Relaxed surfaces of PtPdCu2O4 (Pnnm)

Miller indices refer to the conventional cell with roughly a = 8.4 Å, b = 4.2 Å, c = 5.2 Å. A slab's termination, or an adsorbate's site, needn't be the most stable one. Unless it was free, the lattice is the bulk crystal's, which may come from another functional.

A (211) slab (16 Cu, 32 O, 8 Pd and 8 Pt atoms), relaxed in r2SCAN:
64
Lattice="6.7396 0 0 -1.4098 10.6858 0 0 0 23.4511" pbc="T T F"
O 5.782 3.716 7.213
O 1.723 9.06 7.232
O 4.423 1.122 7.31
O 0.321 6.48 7.312
Cu 6.11 1.93 7.845
Pd 0.724 4.594 7.848
Cu 2.892 1.925 7.887
Pt 4.177 4.528 7.901
Cu 5.49 7.176 7.891
Cu 1.995 7.266 7.884
Pd 0.072 9.887 7.852
Pt 3.377 9.929 7.869
O 1.156 2.651 8.37
O 3.792 7.99 8.358
O 6.497 0.124 8.491
O 2.442 5.452 8.519
O 3.096 1.66 9.824
O 5.784 7.006 9.826
O 4.385 4.463 9.861
O 0.369 9.783 9.864
Pt 1.414 2.544 10.403
Cu 2.692 5.214 10.437
Pd 4.087 7.888 10.392
Cu -1.309 10.602 10.41
Cu 2.09 10.552 10.408
Pd 4.783 2.554 10.456
Cu -0.629 5.217 10.475
Pt 0.717 7.9 10.464
O 5.17 0.664 11.062
O -0.258 3.428 11.103
O 1.054 6.013 11.067
O 2.409 8.775 11.1
O -0.997 10.339 12.348
O 1.725 2.416 12.389
O 3.075 4.991 12.351
O 4.431 7.754 12.384
Pd 2.112 0.527 12.995
Pt 5.481 0.537 13.048
Cu 0.054 3.164 13.041
Cu 3.394 3.215 13.043
Pt 4.768 5.867 12.987
Cu -0.626 8.549 12.976
Cu 2.793 8.553 13.014
Pd 1.398 5.879 13.059
O 3.799 1.421 13.626
O 5.115 3.983 13.587
O -0.299 6.761 13.625
O 1.099 9.303 13.59
O 3.043 8.314 14.932
O 0.397 2.957 14.96
O 5.738 0.43 15.081
O 1.693 5.776 15.093
Cu 0.784 1.151 15.606
Cu 4.002 1.156 15.564
Pt 2.107 3.838 15.582
Pd 5.412 3.88 15.599
Cu 3.49 6.501 15.567
Cu -0.006 6.591 15.561
Pt 1.307 9.239 15.55
Pd 4.761 9.173 15.602
O 2.471 1.959 16.141
O 5.163 7.287 16.139
O 3.762 4.707 16.219
O -0.298 10.05 16.238

A (211) slab with H2O added as an adsorbate (16 Cu, 2 H, 33 O, 8 Pd and 8 Pt atoms), relaxed in r2SCAN with the first 32 atoms held:
67
Lattice="6.7396 0 0 -1.4098 10.6858 0 0 0 23.4511" pbc="T T F"
O 5.782 3.716 5.963
O 1.723 9.06 5.982
O 4.423 1.122 6.06
O 0.321 6.48 6.062
Cu 2.892 1.925 6.637
Cu 6.11 1.93 6.595
Pd 0.724 4.594 6.598
Cu 5.49 7.176 6.641
Cu 1.995 7.266 6.634
Pd 0.072 9.887 6.602
Pt 3.377 9.929 6.619
Pt 4.177 4.528 6.651
O 1.156 2.651 7.12
O 3.792 7.99 7.108
O 6.497 0.124 7.241
O 2.442 5.452 7.269
O 3.096 1.66 8.574
O 4.385 4.463 8.611
O 5.784 7.006 8.576
O 0.369 9.783 8.614
Pd 4.087 7.888 9.142
Pt 1.414 2.544 9.153
Pd 4.783 2.554 9.206
Cu -0.629 5.217 9.225
Cu 2.692 5.214 9.187
Pt 0.717 7.9 9.214
Cu -1.309 10.602 9.16
Cu 2.09 10.552 9.158
O 5.17 0.664 9.812
O 1.054 6.013 9.817
O -0.258 3.428 9.853
O 2.409 8.775 9.85
O 1.73 2.418 11.138
O 3.081 4.991 11.1
O 4.43 7.756 11.137
O -0.994 10.337 11.094
Pd 2.111 0.523 11.748
Pt 4.772 5.867 11.739
Cu -0.62 8.55 11.735
Pt 5.486 0.534 11.792
Cu 0.063 3.165 11.786
Cu 3.403 3.211 11.783
Pd 1.403 5.874 11.808
Cu 2.777 8.556 11.768
O 5.124 3.981 12.335
O 3.802 1.419 12.37
O -0.295 6.756 12.379
O 1.083 9.31 12.385
O 0.418 2.952 13.704
O 3.078 8.288 13.677
O 5.755 0.423 13.822
O 1.71 5.763 13.843
Cu 0.81 1.143 14.326
Cu 4.028 1.168 14.301
Pt 2.124 3.829 14.343
Pd 5.43 3.868 14.35
Cu 3.517 6.48 14.318
Cu 0.009 6.565 14.31
Pt 1.378 9.195 14.342
Pd 4.788 9.163 14.34
O 2.495 1.949 14.907
O 5.186 7.278 14.901
O 3.78 4.693 14.984
O -0.286 10.062 14.999
O 1.558 9.068 16.432
H 0.72 9.576 16.551
H 2.281 9.63 16.74

A (211) slab with NH3 added as an adsorbate (16 Cu, 3 H, 1 N, 32 O, 8 Pd and 8 Pt atoms), relaxed in r2SCAN with the first 32 atoms held:
68
Lattice="6.7396 0 0 -1.4098 10.6858 0 0 0 23.4511" pbc="T T F"
O 5.782 3.716 5.963
O 1.723 9.06 5.982
O 4.423 1.122 6.06
O 0.321 6.48 6.062
Cu 2.892 1.925 6.637
Cu 6.11 1.93 6.595
Pd 0.724 4.594 6.598
Cu 5.49 7.176 6.641
Cu 1.995 7.266 6.634
Pd 0.072 9.887 6.602
Pt 3.377 9.929 6.619
Pt 4.177 4.528 6.651
O 1.156 2.651 7.12
O 3.792 7.99 7.108
O 6.497 0.124 7.241
O 2.442 5.452 7.269
O 3.096 1.66 8.574
O 4.385 4.463 8.611
O 5.784 7.006 8.576
O 0.369 9.783 8.614
Pd 4.087 7.888 9.142
Pt 1.414 2.544 9.153
Pd 4.783 2.554 9.206
Cu -0.629 5.217 9.225
Cu 2.692 5.214 9.187
Pt 0.717 7.9 9.214
Cu -1.309 10.602 9.16
Cu 2.09 10.552 9.158
O 5.17 0.664 9.812
O 1.054 6.013 9.817
O -0.258 3.428 9.853
O 2.409 8.775 9.85
O 1.733 2.418 11.137
O 3.082 4.989 11.1
O 4.426 7.757 11.139
O -0.994 10.337 11.091
Pd 2.11 0.52 11.748
Pt 4.772 5.867 11.739
Cu -0.619 8.55 11.733
Pt 5.487 0.532 11.791
Cu 0.068 3.165 11.785
Cu 3.407 3.208 11.782
Pd 1.405 5.873 11.806
Cu 2.768 8.559 11.775
O 5.127 3.98 12.335
O 3.802 1.415 12.372
O -0.294 6.755 12.376
O 1.07 9.309 12.391
O 0.427 2.951 13.703
O 3.094 8.284 13.683
O 5.765 0.42 13.819
O 1.72 5.762 13.841
Cu 0.827 1.136 14.314
Cu 4.038 1.166 14.3
Pt 2.132 3.828 14.345
Pd 5.442 3.866 14.349
Cu 3.537 6.474 14.302
Cu 0.019 6.559 14.305
Pd 4.813 9.163 14.333
Pt 1.401 9.183 14.374
O 2.506 1.95 14.911
O 5.203 7.275 14.913
O 3.79 4.693 14.987
O -0.27 10.065 14.988
N 1.797 9.048 16.38
H 2.766 9.266 16.597
H 1.587 8.126 16.751
H 1.173 9.723 16.821
